Relaxed structures from a DFT study of an O vacancy near the interface of HfO2/SiO2 on Si0.75Ge0.25(001) strained to Si

They can include metastable forms and reference structures, such as a clean host or a free molecule. Learned potentials proposed many of the starting structures, and made any amorphous part.

A periodic cell (Ge44H8Hf66O259Si200, charge -2), relaxed in HSE06:
577
Lattice="10.8885 10.8885 0 -10.8885 10.8885 0 1.0626 -0.3853 38.1647" pbc="T T T"
O -2.579 8.125 0.13
O -8.054 13.641 0.083
O 2.834 13.639 0.081
O -2.581 19.013 0.132
Si -1.421 9.263 0.214
Si -6.855 14.739 0.241
Si 4.033 14.738 0.238
Si -1.422 20.15 0.216
Si 1.588 1.738 0.341
Si 1.99 7.058 0.303
Si -6.834 9.383 0.289
Si 4.058 9.383 0.293
Si 1.588 12.625 0.339
Si 1.986 17.945 0.303
Si -3.691 6.979 0.411
Si -3.692 17.867 0.414
Si -1.767 3.556 0.505
Si -3.407 12.681 0.51
Si 7.482 12.679 0.511
Si -1.768 14.446 0.504
Si 0.236 8.133 1.511
Si 0.234 19.021 1.513
Si 3.049 5.496 1.646
Ge -5.313 8.177 1.636
Ge 5.576 8.176 1.642
Ge -8.073 10.936 1.555
Si -2.394 10.927 1.645
Ge 2.814 10.935 1.557
Si 8.494 10.926 1.648
Si -5.228 13.655 1.627
Si 5.66 13.654 1.626
Si 3.046 16.383 1.643
Ge -2.597 5.381 1.743
Ge -2.598 16.269 1.745
Ge 0.052 2.75 1.771
Ge 0.052 13.637 1.768
Si -6.608 12.253 2.945
Si 4.28 12.252 2.946
Ge 1.537 4.207 3.007
Si -1.088 6.78 2.96
Si -9.387 9.519 2.979
Si 1.501 9.517 2.981
Ge -3.889 9.607 2.979
Ge 7.001 9.605 2.986
Ge 1.535 15.094 3.005
Si -1.09 17.667 2.964
Si -3.992 4.089 3.141
Si -6.572 6.796 3.107
Si 4.318 6.795 3.113
Si -3.992 14.978 3.144
Si -1.138 1.284 3.177
Si -1.139 12.173 3.175
Ge -2.498 8.15 4.345
Si -2.561 2.708 4.425
Si 0.179 5.502 4.442
Si -7.994 8.193 4.37
Si 2.893 8.192 4.374
Si -5.294 10.924 4.382
Si 5.592 10.924 4.384
Ge -7.972 13.614 4.36
Si -2.562 13.595 4.427
Ge 2.913 13.613 4.359
Si 0.178 16.387 4.444
Ge -2.499 19.033 4.353
Si -5.262 5.466 4.515
Si 5.629 5.466 4.522
Si -10.649 10.836 4.476
Si 0.236 10.837 4.475
Si 1.57 1.36 5.804
Si -1.176 4.089 5.779
Si 4.239 4.096 5.788
Si -3.867 6.824 5.812
Si 1.546 6.847 5.756
Si 7.022 6.821 5.827
Si -6.624 9.542 5.767
Si -1.17 9.515 5.775
Si 4.264 9.54 5.771
Si 9.725 9.51 5.774
Si 1.566 12.247 5.804
Si -3.934 12.252 5.754
Si 6.957 12.252 5.752
Si -1.179 14.977 5.782
Si 4.236 14.986 5.781
Si 1.547 17.737 5.751
Ge -2.557 10.888 7.141
Ge 8.335 10.882 7.133
Ge 5.589 13.6 7.143
Si 0.19 2.726 7.157
Si -2.508 5.467 7.163
Ge 2.882 5.47 7.163
Ge 0.159 8.146 7.17
Si -5.246 8.189 7.155
Si 5.636 8.187 7.166
Si -7.943 10.923 7.167
Si 2.94 10.922 7.166
Ge -5.297 13.599 7.151
Si 0.185 13.612 7.158
Si -2.503 16.35 7.177
Ge 2.881 16.36 7.158
Ge 0.164 19.029 7.173
Si -1.169 1.361 8.514
Ge -3.912 4.115 8.535
Si -6.582 6.81 8.523
Si 4.295 6.808 8.538
Ge -9.34 9.565 8.542
Ge 1.543 9.564 8.546
Si -1.181 12.261 8.529
Ge -3.916 15.002 8.548
Si 1.513 14.985 8.543
Si 1.52 4.092 8.552
Si -1.196 6.793 8.586
Si -3.914 9.534 8.561
Si 6.988 9.526 8.557
Si 4.269 12.248 8.582
Si -6.623 12.253 8.59
Si -1.189 17.682 8.597
Si 2.922 2.781 9.915
Si 0.174 5.443 9.933
Si -5.283 5.461 9.937
Si 5.6 5.46 9.945
Ge -7.929 8.164 9.933
Si -2.553 8.184 9.933
Si 8.338 8.178 9.943
Si -5.227 10.913 9.943
Si 0.121 10.895 9.908
Si 5.663 10.903 9.928
Si 11.009 10.883 9.907
Ge 8.334 13.576 9.936
Si 2.921 13.674 9.893
Si 0.18 16.324 9.946
Ge 2.939 8.166 9.95
Ge -2.551 13.592 9.969
Si 1.521 1.379 11.137
Si 1.523 12.287 11.13
Si -1.204 4.097 11.265
Si -3.929 6.827 11.267
Si 1.53 6.79 11.309
Si 6.949 6.825 11.271
Si -1.223 9.548 11.343
Si 4.36 9.536 11.284
Si 9.679 9.539 11.347
Si -6.554 9.557 11.29
Si -1.229 15.033 11.307
Si 4.286 14.989 11.348
Si 1.558 17.685 11.29
Si 4.28 4.106 11.365
Si -3.93 12.241 11.406
Si 6.991 12.207 11.379
Ge 0.119 2.63 12.548
Ge -7.993 10.954 12.537
Ge 2.934 10.982 12.486
Ge 0.14 13.56 12.539
Si 0.194 19.021 12.642
Ge -2.579 5.466 12.662
Si 2.946 5.541 12.697
Ge -5.224 8.185 12.737
Si 0.184 8.18 12.657
Si 5.638 13.593 12.738
Ge -2.608 16.398 12.724
Si 2.955 16.415 12.689
Ge 5.637 8.147 12.753
Si 8.274 10.816 12.796
Si -2.572 10.877 12.791
Si -5.235 13.649 12.794
Ge 1.545 4.049 13.846
Si 1.62 9.585 13.858
Ge 1.52 14.988 13.886
Si 1.557 20.441 13.907
Si -1.165 6.837 14.044
Si -6.64 12.217 14.044
Si 9.73 12.145 14.052
Si -1.165 12.24 14.065
Si 4.275 12.187 14.06
Si 6.965 14.973 14.12
Si -1.238 17.847 14.081
Si 4.251 6.825 14.204
Si -4.011 15.119 14.209
Si 4.216 17.796 14.175
Ge -3.871 9.521 14.331
Ge 7.059 9.365 14.371
Si 2.554 2.432 15.199
Si 0.003 5.182 15.183
Si 2.622 13.389 15.197
Si -0.051 16.173 15.18
Si -2.197 2.942 15.274
Si 3.252 8.721 15.294
Si -7.652 8.769 15.34
Si 5.066 10.354 15.345
Si 0.521 11.076 15.267
Si -2.255 13.933 15.276
Si 0.396 0.052 15.369
Si -5.052 5.742 15.415
Si -5.861 10.422 15.358
Si 6.053 6.091 15.543
O 1.453 1.331 15.638
Si -2.65 7.817 15.6
Si 9.147 8.765 15.567
O 1.542 12.274 15.71
O -1.108 4.087 15.756
O -1.117 15.034 15.755
O -3.835 6.734 15.868
H 0.746 5.793 16.306
H 0.742 16.737 16.296
O 3.016 3.222 16.549
O -2.739 13.137 16.636
O 8.141 13.101 16.637
O 3.064 14.169 16.557
O 0.296 10.257 16.683
O 2.465 8.646 16.784
H -5.611 10.836 16.77
H 5.25 10.804 16.759
O 5.151 16.246 16.849
O 5.226 5.562 16.924
O -8.344 8.646 16.86
O 0.457 21.254 16.93
O -2 8.046 17.106
O -1.872 19.019 17.147
Si 1.279 9.363 17.63
Si 1.399 20.255 17.774
Si 2.607 3.366 18.092
Si -3.027 13.643 18.134
Si 7.876 13.593 18.142
Si 2.596 14.263 18.093
O 6.477 14.406 18.124
O -4.413 14.467 18.092
O 1.083 3.964 18.239
O -0.834 5.907 18.172
O 1.082 14.866 18.23
O -0.791 16.832 18.196
Si 5.331 4.711 18.252
Si -1.091 7.496 18.333
O 0.329 8.261 18.348
Si 5.321 15.52 18.264
Si -1.012 18.429 18.37
O 0.448 19.136 18.467
O -1.65 3.463 18.632
O -1.658 14.392 18.633
O 3.834 4.239 18.72
O 2.675 12.792 18.736
Si -0.37 4.478 18.788
O 1.957 10.258 18.807
O -8.179 12.8 18.777
O 3.83 15.096 18.772
Si -0.368 15.391 18.791
O -8.749 10.207 18.957
O -3.392 12.416 19.112
O 7.525 12.356 19.102
O -4.953 5.575 19.441
O 5.923 5.578 19.5
Si 2.057 11.634 19.646
Si -8.749 11.636 19.711
O -1.856 7.743 19.781
O -1.811 18.646 19.812
O 0.556 12.142 20.037
O 0.611 1.207 20.058
O -4.222 10.101 20.129
O 6.697 10.064 20.139
O -0.169 4.705 20.371
Si 7.565 11.424 20.399
Si -3.356 11.465 20.395
O -0.157 15.584 20.379
O -1.772 11.145 20.629
O 9.152 11.129 20.638
Si -4.513 5.187 20.948
O 2.915 11.46 21.006
Si -4.518 16.061 20.988
O -7.899 11.515 21.077
Si -0.46 1.011 21.218
Si -0.495 11.914 21.209
O -3.071 4.542 21.255
O -3.071 15.423 21.286
Si -1.684 7.977 21.372
Hf -4.882 8.802 21.43
Hf 6.011 8.776 21.436
Si -1.674 18.868 21.4
O -5.614 15.032 21.634
O 5.274 15.051 21.591
O 6.362 6.641 21.704
O -4.524 6.656 21.661
O 3.254 5.762 21.848
O -0.534 8.941 21.786
O -3.828 12.119 21.791
O 7.081 12.099 21.78
O 3.251 16.658 21.834
O -0.546 19.842 21.846
Hf -1.172 4.453 21.971
Hf -1.168 15.348 21.973
O -0.829 2.4 22.056
O -6.719 8.237 22.073
O 4.165 8.232 22.071
O -0.848 13.293 22.066
O -1.563 6.567 22.228
O -3.038 8.543 22.181
O 7.849 8.533 22.203
O 1.566 7.711 22.313
O 2.846 14.044 22.322
Si 3.884 15.262 22.346
O -1.555 17.455 22.253
O 1.568 18.607 22.322
O 2.835 3.165 22.378
Si 3.885 4.373 22.382
O 0.199 0.283 22.512
Si 3.023 7.192 22.543
O 0.172 11.166 22.489
Si 3.025 18.084 22.54
O -5.436 10.244 22.739
O 5.442 10.24 22.725
Hf 3.123 11.928 22.903
Hf -7.75 11.937 22.979
O 0.383 4.805 23.315
Hf 0.705 9.24 23.286
O 0.389 15.692 23.316
Hf 0.716 20.132 23.315
O 2.603 9.968 23.44
Hf -3.313 6.619 23.467
O -8.27 9.96 23.467
Hf -3.309 17.509 23.489
Hf -4.303 11.743 23.677
Hf 6.582 11.734 23.661
O -5.988 12.834 23.749
O 4.884 12.807 23.714
O 1.582 1.828 23.92
O 1.589 12.713 23.879
O 3.842 4.61 24.036
O -4.421 4.998 23.988
O 3.842 15.482 24.005
O -4.418 15.89 24.011
Hf -0.449 1.549 24.108
O -2.039 4.864 24.108
Hf -0.448 12.435 24.099
O -2.032 15.749 24.128
O 3.347 7.215 24.216
O -5 7.593 24.221
O 5.885 7.601 24.235
O -2.479 12.869 24.168
O 8.408 12.876 24.157
O 3.354 18.09 24.213
Hf 1.84 3.839 24.349
Hf -6.422 9.181 24.278
Hf 4.455 9.191 24.275
Hf 1.845 14.72 24.334
O 0.571 7.834 24.82
O 0.58 18.718 24.836
Hf -0.469 6.037 24.881
O -2.17 7.435 24.935
O -0.246 10.616 24.891
O 10.638 10.617 24.903
Hf -0.462 16.922 24.889
O 6.224 10.157 25.047
O -2.16 18.326 24.951
O -4.668 10.158 25.059
Hf 5.047 5.922 25.168
O -7.174 11.239 25.242
O 3.714 11.216 25.238
Hf -3.382 14.494 25.185
Hf 7.501 14.493 25.174
Hf 5.042 16.797 25.151
O 0.107 3.071 25.431
O 0.118 13.948 25.419
O 1.368 5.492 25.621
O 1.377 16.371 25.619
O -4.309 12.565 25.698
O 6.572 12.565 25.673
Hf 4.534 13.068 25.849
Hf -6.345 13.085 25.882
O 2.716 3.012 26.067
O 2.715 13.894 26.052
O -5.296 14.9 26.119
O 5.584 14.89 26.097
Hf 2.155 7.321 26.169
O -7.177 8.778 26.182
O 3.71 8.775 26.185
Hf 2.163 18.204 26.173
O -4.193 6.265 26.496
O 6.699 6.271 26.51
O 3.749 6.028 26.678
O -2.276 9.763 26.678
O 8.611 9.764 26.685
O 3.757 16.91 26.673
O -1.109 5.997 26.761
O -1.098 16.884 26.77
Hf -2.589 7.575 26.933
Hf 8.304 7.576 26.944
Hf -0.358 10.428 26.943
Hf -4.056 10.647 26.913
Hf 6.829 10.645 26.904
O 1.459 0.771 27.025
O 1.282 9.12 27.034
Hf 10.531 10.424 26.952
O 1.459 11.659 27.02
O 1.287 20.009 27.038
O -2.905 3.749 27.073
Hf -7.863 10.471 27.069
Hf 3.025 10.469 27.069
O -2.898 14.641 27.083
O -0.958 1.451 27.211
O -0.958 12.342 27.208
Hf 0.936 2.708 27.321
Hf 0.939 13.596 27.315
O -6.191 11.787 27.519
O 4.694 11.794 27.507
O -4.385 8.828 27.724
O 6.499 8.831 27.722
Hf -4.378 4.914 28.058
Hf -4.377 15.801 28.068
O 1.94 6.902 28.23
O -0.914 7.929 28.178
O 1.947 17.787 28.23
O -0.909 18.821 28.183
O 7.259 12.027 28.337
O -0.504 3.911 28.362
O -3.624 12.024 28.35
O -0.498 14.798 28.364
O 2.236 3.787 28.485
Hf -2.012 13.383 28.545
Hf 8.872 13.384 28.54
O 2.241 14.668 28.479
O -5.983 14.567 28.644
O 4.906 14.576 28.64
Hf 3.376 5.468 28.656
O -2.864 6.168 28.707
Hf 3.382 16.35 28.654
O -2.858 17.056 28.715
Hf -0.933 5.855 28.901
Hf -0.927 16.742 28.906
O -5.672 6.398 29.01
O 5.216 6.397 29.013
O -8.11 9.713 29.036
O 2.772 9.713 29.037
O -0.269 10.324 29.027
O 10.625 10.323 29.033
Hf 0.828 8.506 29.135
Hf 0.836 19.394 29.138
Hf -5.292 12.763 29.369
Hf 5.592 12.767 29.357
O 0.92 1.865 29.523
Hf -5.123 8.335 29.55
Hf 5.764 8.336 29.548
O 0.918 12.751 29.52
O -3.591 14.345 29.576
O 7.295 14.346 29.57
O -5.482 10.487 29.822
O 5.403 10.488 29.813
O -7.16 12.393 30.061
O 3.726 12.395 30.054
O 0.172 6.931 30.27
O 0.18 17.819 30.272
Hf 2.356 2.968 30.363
O -1.62 12.753 30.434
O 9.266 12.752 30.428
Hf 2.352 13.854 30.36
O 2.892 5.103 30.54
O -3.513 8.211 30.533
O 7.375 8.216 30.53
O 2.888 15.988 30.536
Hf -7.28 10.364 30.687
Hf 3.608 10.366 30.684
Hf 0.001 11.366 30.741
Hf 10.892 11.368 30.744
O -1.349 4.639 30.914
O -1.347 15.528 30.915
O 0.895 9.35 31.044
O 0.903 20.239 31.046
O -6.476 8.479 31.058
O 4.413 8.482 31.057
O -5.037 13.378 31.41
O 5.851 13.376 31.403
Hf -2.96 14.121 31.564
Hf 7.926 14.12 31.558
O 1.945 0.836 31.761
O 1.061 3.678 31.823
O 1.944 11.725 31.757
O 1.061 14.565 31.825
Si -0.309 4.484 32.128
Si -3.177 8.398 32.099
Si 7.713 8.4 32.095
Si -0.308 15.373 32.13
O 3.507 3.38 32.222
O -3.82 4.914 32.239
O 3.508 14.268 32.218
O -3.818 15.804 32.241
Hf 0.269 7.856 32.303
O -1.717 18.725 32.347
Hf 0.272 18.745 32.303
O 2.394 7.207 32.418
O -1.72 7.833 32.353
O -1.012 10.975 32.436
O 9.878 10.978 32.436
O 2.396 18.094 32.419
O -3.423 9.941 32.483
O 7.468 9.943 32.48
Hf 2.512 5.18 32.618
Hf 2.515 16.067 32.617
Si -6.063 13.481 32.676
Si 4.826 13.479 32.671
O 0.35 5.801 32.772
O -3.076 12.582 32.79
O 7.812 12.584 32.788
O 0.351 16.69 32.774
O -4.384 7.58 32.912
O 6.508 7.582 32.909
O -7.675 9.832 32.863
O 3.209 9.832 32.86
O -6.641 12 33.036
O 4.247 11.997 33.03
O 4.731 5.947 33.099
Hf -6.834 7.944 33.124
Hf 4.052 7.945 33.123
Si -2.478 11.125 33.088
Si 8.411 11.127 33.087
Si 2.739 11.354 33.148
O 4.73 16.832 33.098
O -1.119 3.574 33.234
Si -4.512 5.931 33.248
Si 6.378 5.934 33.249
Si -8.148 11.354 33.152
O -1.12 14.463 33.234
O -5.466 14.193 34.014
O 5.422 14.189 34.009
O 0.287 8.708 34.092
O 0.287 19.597 34.093
O 1.913 0.774 34.462
O 1.911 11.664 34.458
O 2.442 5.193 34.575
O 2.442 16.08 34.574
O -3.705 5.832 34.658
O -2.629 10.943 34.708
O 8.26 10.944 34.707
O -3.706 16.724 34.66
Si -0.91 3.418 34.896
Si -0.911 14.307 34.897
O 3.415 7.599 34.974
O 3.416 18.485 34.974
O 0.616 2.87 35.231
O 0.615 13.759 35.231
O -1.266 4.894 35.43
O -1.632 7.447 35.398
O -2.101 13.371 35.419
O 8.789 13.372 35.418
O -1.268 15.782 35.431
O -1.632 18.336 35.399
O 3.478 2.518 35.483
Si -0.14 8.124 35.527
O 3.479 13.404 35.481
Si -5.786 13.665 35.541
Si 5.103 13.663 35.538
Si -0.139 19.013 35.528
Si 1.949 1.94 35.598
Si -2.408 6.046 35.625
Si 2.438 6.439 35.601
Si 1.948 12.829 35.596
Si -2.409 16.936 35.627
Si 2.438 17.326 35.6
Si -3.09 12.113 35.721
Si 7.799 12.113 35.721
O -4.7 12.439 35.654
O 6.189 12.438 35.654
O 0.931 6.967 35.867
O 0.931 17.854 35.864
O -0.083 9.188 36.778
O -5.455 14.649 36.795
O 5.432 14.649 36.792
O -0.082 20.075 36.78
O 1.859 1.239 37.048
O 1.859 12.126 37.046
O 2.833 5.865 37.068
O -3.031 5.977 37.116
O 2.83 16.751 37.067
O -3.031 16.866 37.118
H -5.127 9.57 37.242
H 5.767 9.572 37.248
O -2.786 11.654 37.224
O 8.104 11.654 37.223
H -0.224 3.599 37.343
H -0.225 14.492 37.342
O -6.884 7.902 37.976
O 4.009 7.901 37.976
